Relaxed structures from a DFT study of the etch step (*Ge)(*GeH)2GeH + HF(g) + H2O(g) → (*Ge)(*GeH)GeHF + *GeH2 + H2O(g) (HF breaking the Ge-Ge chain bond, with H2O as the proton's relay) on Ge(110), with one H on each top Ge atom

They can include metastable forms, forms that only their symmetry keeps from distorting, and reference structures, such as a clean host or a free molecule. Many lattices were held, and may come from another functional. Learned potentials proposed many of the starting structures, and made any amorphous part.

A slab (1 F, 60 Ge, 27 H and 1 O atoms), relaxed in r2SCAN+rVV10 with the first 24 atoms held:
89
Lattice="11.9997 0 0 0 11.3135 0 0 0 25" pbc="T T F"
H 2 0.518 6
H 6 0.518 6
H 10 0.518 6
H 0 3.724 6
H 4 3.724 6
H 8 3.724 6
H 2 6.175 6
H 6 6.175 6
H 10 6.175 6
H 0 9.381 6
H 4 9.381 6
H 8 9.381 6
Ge 2 1.414 7.253
Ge 6 1.414 7.253
Ge 10 1.414 7.253
Ge 0 2.828 7.253
Ge 4 2.828 7.253
Ge 8 2.828 7.253
Ge 2 7.071 7.253
Ge 6 7.071 7.253
Ge 10 7.071 7.253
Ge 0 8.485 7.253
Ge 4 8.485 7.253
Ge 8 8.485 7.253
Ge 2.001 0 9.238
Ge 6.003 -0.001 9.238
Ge 10.002 0.001 9.24
Ge 0.002 4.244 9.24
Ge 4.001 4.242 9.236
Ge 8.003 4.245 9.238
Ge 2.002 5.658 9.239
Ge 6 5.657 9.238
Ge 10.002 5.66 9.239
Ge 0.002 9.9 9.238
Ge 4.002 9.901 9.239
Ge 8.003 9.899 9.24
Ge 1.999 1.411 11.236
Ge 6.001 1.412 11.234
Ge 10 1.411 11.241
Ge 0 2.83 11.237
Ge 4 2.827 11.226
Ge 8 2.83 11.235
Ge 2.008 7.071 11.237
Ge 6.005 7.074 11.234
Ge 10.007 7.075 11.237
Ge 0.009 8.491 11.239
Ge 4.005 8.494 11.242
Ge 8.005 8.492 11.244
Ge 2.003 0.014 13.245
Ge 6.002 0.011 13.24
Ge 0.009 4.242 13.236
Ge 4.002 4.225 13.226
Ge 8.005 4.254 13.225
Ge 2.011 5.656 13.234
Ge 5.994 5.651 13.224
Ge 10.01 5.659 13.232
Ge 0.01 9.901 13.241
Ge 4.001 9.908 13.242
Ge 7.999 9.902 13.247
Ge 10.005 11.31 13.239
Ge 2.004 1.428 15.237
Ge 5.994 1.43 15.224
Ge 10.011 1.428 15.214
Ge 0.007 2.82 15.22
Ge 3.996 2.816 15.213
Ge 8.005 2.802 15.182
Ge 2.008 7.081 15.216
Ge 5.997 7.085 15.199
Ge 10.007 7.08 15.214
Ge 0.007 8.469 15.219
Ge 4 8.479 15.224
Ge 8.004 8.462 15.22
H 8.033 3.716 16.44
H 3.974 3.785 16.41
H 2.003 0.518 16.485
H 6.026 0.527 16.468
H 9.982 0.537 16.48
H 11.99 3.727 16.474
H 2.014 6.174 16.472
H 5.996 6.169 16.457
H 10.004 6.171 16.47
H 0.006 9.371 16.478
H 4.011 9.374 16.486
H 7.996 9.359 16.483
H 6.766 3.442 17.878
H 5.583 4.389 18.053
F 4.243 1.702 18.26
H 4.901 2.385 18.365
O 5.985 3.596 18.428

A slab (1 F, 60 Ge, 27 H and 1 O atoms), relaxed in r2SCAN+rVV10 with the first 24 atoms held:
89
Lattice="11.9997 0 0 0 11.3135 0 0 0 25" pbc="T T F"
H 2 0.518 6
H 6 0.518 6
H 10 0.518 6
H 0 3.724 6
H 4 3.724 6
H 8 3.724 6
H 2 6.175 6
H 6 6.175 6
H 10 6.175 6
H 0 9.381 6
H 4 9.381 6
H 8 9.381 6
Ge 2 1.414 7.253
Ge 6 1.414 7.253
Ge 10 1.414 7.253
Ge 0 2.828 7.253
Ge 4 2.828 7.253
Ge 8 2.828 7.253
Ge 2 7.071 7.253
Ge 6 7.071 7.253
Ge 10 7.071 7.253
Ge 0 8.485 7.253
Ge 4 8.485 7.253
Ge 8 8.485 7.253
Ge 2.005 0.006 9.237
Ge 6.004 0.004 9.25
Ge 4.001 4.244 9.243
Ge 7.999 4.241 9.242
Ge 11.996 4.237 9.236
Ge 1.992 5.649 9.232
Ge 6.002 5.657 9.235
Ge 10.002 5.66 9.238
Ge 0.011 9.906 9.235
Ge 4 9.903 9.236
Ge 8.002 9.903 9.238
Ge 10.003 11.312 9.238
Ge 2.005 1.412 11.238
Ge 9.999 1.408 11.234
Ge 4.004 2.829 11.246
Ge 8.01 2.834 11.247
Ge 11.998 2.824 11.234
Ge 1.991 7.045 11.236
Ge 6.001 7.075 11.225
Ge 10.026 7.107 11.211
Ge 0.018 8.517 11.242
Ge 3.981 8.46 11.211
Ge 8.006 8.489 11.232
Ge 6.004 1.42 11.257
Ge 2.014 0.014 13.244
Ge 4.048 4.235 13.249
Ge 11.99 4.234 13.227
Ge 8.052 4.295 13.199
Ge 2.008 5.613 13.23
Ge 6.035 5.665 13.216
Ge 10.037 5.714 13.199
Ge 3.972 9.837 13.22
Ge 8.017 9.873 13.249
Ge 11.997 9.942 13.243
Ge 5.993 11.236 13.201
Ge 9.972 0.035 13.256
Ge 1.97 1.471 15.207
Ge 11.953 2.809 15.205
Ge 1.976 7.04 15.192
Ge 6.019 7.059 15.211
Ge 10.033 7.117 15.204
Ge 3.985 8.391 15.204
Ge 0.027 8.497 15.199
Ge 8.008 8.464 15.237
Ge 9.933 1.452 15.25
Ge 3.995 2.837 15.259
Ge 5.448 0.88 15.37
Ge 8.311 3.253 15.369
H 6.923 3.041 15.968
H 4.549 11.167 16.083
H 8.989 4.333 16.219
H 9.936 0.539 16.49
H 1.971 0.561 16.461
F 6.838 0.74 16.498
H 4.036 3.695 16.537
H 11.98 3.727 16.452
H 1.944 6.147 16.457
H 6.024 6.132 16.453
H 10.087 6.228 16.467
H 3.941 9.237 16.496
H 0.059 9.378 16.472
H 7.995 9.379 16.482
H 7.86 1.529 17.857
O 8.528 2.063 18.311
H 8.031 2.598 18.938

A slab (1 F, 60 Ge, 27 H and 1 O atoms), relaxed in r2SCAN+rVV10 with the first 24 atoms held:
89
Lattice="11.9997 0 0 0 11.3135 0 0 0 25" pbc="T T F"
H 2 0.518 6
H 6 0.518 6
H 10 0.518 6
H 0 3.724 6
H 4 3.724 6
H 8 3.724 6
H 2 6.175 6
H 6 6.175 6
H 10 6.175 6
H 0 9.381 6
H 4 9.381 6
H 8 9.381 6
Ge 2 1.414 7.253
Ge 6 1.414 7.253
Ge 10 1.414 7.253
Ge 0 2.828 7.253
Ge 4 2.828 7.253
Ge 8 2.828 7.253
Ge 2 7.071 7.253
Ge 6 7.071 7.253
Ge 10 7.071 7.253
Ge 0 8.485 7.253
Ge 4 8.485 7.253
Ge 8 8.485 7.253
Ge 1.998 0 9.239
Ge 6 -0.001 9.233
Ge 9.999 0.001 9.24
Ge 3.997 4.246 9.237
Ge 7.998 4.242 9.24
Ge 11.997 4.244 9.238
Ge 1.996 5.657 9.237
Ge 5.999 5.657 9.239
Ge 9.997 5.657 9.238
Ge 4 9.9 9.238
Ge 8 9.898 9.241
Ge 11.998 9.899 9.241
Ge 1.993 1.416 11.234
Ge 5.995 1.415 11.224
Ge 9.993 1.414 11.239
Ge 3.994 2.831 11.234
Ge 7.994 2.834 11.242
Ge 11.991 2.835 11.24
Ge 1.994 7.067 11.237
Ge 5.997 7.065 11.241
Ge 9.992 7.065 11.238
Ge 3.995 8.482 11.234
Ge 7.995 8.488 11.242
Ge 11.991 8.485 11.241
Ge 5.999 0.009 13.219
Ge 9.994 0.009 13.243
Ge 4.001 4.235 13.238
Ge 11.996 4.249 13.239
Ge 2.001 5.656 13.238
Ge 6 5.652 13.24
Ge 9.991 5.658 13.24
Ge 4.004 9.9 13.228
Ge 7.996 9.903 13.239
Ge 11.99 9.901 13.239
Ge 1.998 11.305 13.225
Ge 7.997 4.23 13.253
Ge 2 1.445 15.186
Ge 6.002 1.416 15.206
Ge 9.99 1.433 15.227
Ge 4.013 2.814 15.222
Ge 7.986 2.812 15.241
Ge 11.991 2.82 15.218
Ge 1.995 7.086 15.218
Ge 6.001 7.075 15.223
Ge 9.994 7.088 15.22
Ge 4.001 8.464 15.203
Ge 7.992 8.474 15.219
Ge 11.995 8.473 15.22
H 6.016 0.446 16.402
H 1.985 0.526 16.45
H 10.008 0.52 16.478
H 0.017 3.718 16.48
H 3.991 3.713 16.47
H 7.976 3.712 16.487
H 2.004 6.183 16.476
H 5.993 6.175 16.482
H 9.994 6.181 16.475
H 0.001 9.377 16.479
H 4 9.378 16.464
H 7.989 9.377 16.478
H 3.322 0.726 17.874
F 5.817 2.521 18.24
H 4.487 11.116 18.223
H 5.16 1.841 18.365
O 4.071 0.634 18.48

A slab (1 F, 60 Ge, 27 H and 1 O atoms), relaxed in r2SCAN+rVV10 with the first 24 atoms held:
89
Lattice="11.9997 0 0 0 11.3135 0 0 0 25" pbc="T T F"
H 2 0.518 6
H 6 0.518 6
H 10 0.518 6
H 0 3.724 6
H 4 3.724 6
H 8 3.724 6
H 2 6.175 6
H 6 6.175 6
H 10 6.175 6
H 0 9.381 6
H 4 9.381 6
H 8 9.381 6
Ge 2 1.414 7.253
Ge 6 1.414 7.253
Ge 10 1.414 7.253
Ge 0 2.828 7.253
Ge 4 2.828 7.253
Ge 8 2.828 7.253
Ge 2 7.071 7.253
Ge 6 7.071 7.253
Ge 10 7.071 7.253
Ge 0 8.485 7.253
Ge 4 8.485 7.253
Ge 8 8.485 7.253
Ge 1.998 0.002 9.239
Ge 3.996 4.243 9.24
Ge 7.997 4.243 9.24
Ge 11.997 4.244 9.239
Ge 1.997 5.658 9.238
Ge 5.997 5.657 9.238
Ge 9.997 5.658 9.239
Ge 0 9.898 9.241
Ge 3.998 9.9 9.239
Ge 7.999 9.899 9.239
Ge 5.998 11.312 9.234
Ge 10 11.312 9.236
Ge 1.997 1.414 11.239
Ge 5.994 1.412 11.226
Ge 9.997 1.414 11.231
Ge 3.996 2.833 11.241
Ge 7.994 2.828 11.235
Ge 11.997 2.834 11.24
Ge 1.996 7.069 11.236
Ge 5.991 7.068 11.237
Ge 9.993 7.071 11.238
Ge 3.993 8.491 11.242
Ge 7.991 8.487 11.239
Ge 11.995 8.489 11.243
Ge 1.998 0.009 13.242
Ge 5.991 0.016 13.229
Ge 3.999 4.235 13.247
Ge 7.994 4.235 13.235
Ge 11.998 4.251 13.236
Ge 2.003 5.658 13.235
Ge 5.997 5.654 13.235
Ge 9.992 5.657 13.235
Ge 0.002 9.901 13.243
Ge 3.999 9.904 13.241
Ge 7.986 9.905 13.234
Ge 9.995 11.306 13.223
Ge 2.004 1.437 15.222
Ge 5.989 1.426 15.216
Ge 9.996 1.448 15.18
Ge 0.005 2.825 15.215
Ge 4.004 2.822 15.238
Ge 7.982 2.818 15.222
Ge 2.004 7.085 15.214
Ge 5.997 7.074 15.219
Ge 10 7.085 15.214
Ge 0.002 8.469 15.218
Ge 4.004 8.471 15.217
Ge 7.996 8.467 15.206
H 5.98 0.465 16.419
H 10.025 0.523 16.441
H 1.989 0.526 16.474
H 4.009 3.724 16.484
H 8.013 3.722 16.465
H 11.981 3.723 16.477
H 2.004 6.178 16.469
H 6.004 6.17 16.475
H 9.992 6.181 16.472
H 4.006 9.371 16.478
H 7.998 9.374 16.47
H 11.998 9.37 16.479
H 8.728 0.731 17.812
F 6.271 2.541 18.273
H 7.603 11.129 18.293
H 6.933 1.862 18.379
O 8.025 0.664 18.475

A slab (1 F, 60 Ge, 27 H and 1 O atoms), relaxed in r2SCAN+rVV10 with the first 24 atoms held:
89
Lattice="11.9997 0 0 0 11.3135 0 0 0 25" pbc="T T F"
H 2 0.518 6
H 6 0.518 6
H 10 0.518 6
H 0 3.724 6
H 4 3.724 6
H 8 3.724 6
H 2 6.175 6
H 6 6.175 6
H 10 6.175 6
H 0 9.381 6
H 4 9.381 6
H 8 9.381 6
Ge 2 1.414 7.253
Ge 6 1.414 7.253
Ge 10 1.414 7.253
Ge 0 2.828 7.253
Ge 4 2.828 7.253
Ge 8 2.828 7.253
Ge 2 7.071 7.253
Ge 6 7.071 7.253
Ge 10 7.071 7.253
Ge 0 8.485 7.253
Ge 4 8.485 7.253
Ge 8 8.485 7.253
Ge 2.001 0 9.238
Ge 6.001 -0.001 9.238
Ge 10.003 0 9.237
Ge 0.001 4.243 9.24
Ge 4.001 4.243 9.24
Ge 8.001 4.243 9.234
Ge 2.002 5.658 9.239
Ge 6.002 5.658 9.238
Ge 10.001 5.658 9.237
Ge 0.002 9.899 9.239
Ge 4.001 9.9 9.238
Ge 8.002 9.9 9.239
Ge 2.001 1.411 11.238
Ge 6.002 1.409 11.235
Ge 10.003 1.411 11.236
Ge 0.003 2.831 11.239
Ge 4.003 2.828 11.238
Ge 8.002 2.826 11.226
Ge 2.004 7.073 11.236
Ge 6.006 7.074 11.234
Ge 10.002 7.069 11.236
Ge 0.002 8.489 11.24
Ge 4.006 8.491 11.239
Ge 8.005 8.493 11.243
Ge 6 0.009 13.241
Ge 9.998 0.016 13.247
Ge -0.001 4.243 13.237
Ge 8 4.227 13.224
Ge 4.001 4.251 13.229
Ge 1.997 5.659 13.232
Ge 6.009 5.655 13.228
Ge 9.994 5.652 13.23
Ge 4.001 9.903 13.24
Ge 8.001 9.907 13.243
Ge 11.99 9.899 13.241
Ge 1.995 11.31 13.237
Ge 1.992 1.426 15.215
Ge 6.008 1.43 15.224
Ge 9.996 1.432 15.238
Ge 3.999 2.802 15.189
Ge 8.003 2.821 15.213
Ge 11.996 2.82 15.221
Ge 1.995 7.081 15.214
Ge 5.999 7.088 15.204
Ge 9.991 7.077 15.211
Ge 3.994 8.469 15.217
Ge 8 8.476 15.223
Ge 11.992 8.464 15.217
H 3.976 3.715 16.449
H 8.01 3.788 16.413
H 2.01 0.526 16.476
H 5.978 0.525 16.468
H 9.995 0.523 16.486
H 0.013 3.729 16.474
H 1.999 6.172 16.469
H 5.996 6.174 16.464
H 9.989 6.17 16.468
H 4.001 9.367 16.479
H 7.995 9.374 16.484
H 11.991 9.365 16.476
H 5.276 3.412 17.851
F 7.788 1.658 18.214
H 6.424 4.337 18.246
H 7.11 2.317 18.349
O 6.007 3.5 18.48
